Relaxed crystal structures

BaTcO3 (P63/mmc), relaxed in r2SCAN:
{"group": "P6_3/mmc", "cell": {"a": 5.807, "c": 5.092}, "sites": [["Ba", "2d", "1/3", "2/3", 0.75], ["Tc", "2a", 0, 0, 0], ["O", "6h", 0.1557, 0.3114, 0.25]]}

BaCoO3 (P212121), relaxed in r2SCAN:
{"group": "P2_12_12_1", "cell": {"a": 4.74, "b": 5.564, "c": 12.733}, "sites": [["Ba", "4a", 0.2255, 0.182, 0.3627], ["Co", "4a", 0.1597, 0.8048, 0.5755], ["O", "4a", 0.2152, 0.2923, 0.9473], ["O", "4a", 0.2369, 0.1107, 0.5869], ["O", "4a", 0.2421, 0.6086, 0.6777]]}

BiCoO3 (Pcca), relaxed in r2SCAN:
{"group": "Pcca", "cell": {"a": 5.453, "b": 5.222, "c": 9.693}, "sites": [["Bi", "4e", 0.25, 0.5, 0.613], ["Co", "4d", 0.25, 0, 0.3569], ["O", "8f", 0.399, 0.2766, 0.4424], ["O", "4c", 0, 0.1393, 0.25]]}

FeSbO3 (P2/c), relaxed in r2SCAN:
{"group": "P2/c", "cell": {"a": 5.486, "b": 5.145, "c": 5.644, "beta": 102.79}, "sites": [["Sb", "2f", 0.5, 0.6778, 0.25], ["Fe", "2e", 0, 0.2117, 0.25], ["O", "4g", 0.2888, 0.4225, 0.3804], ["O", "2a", 0, 0, 0]]}
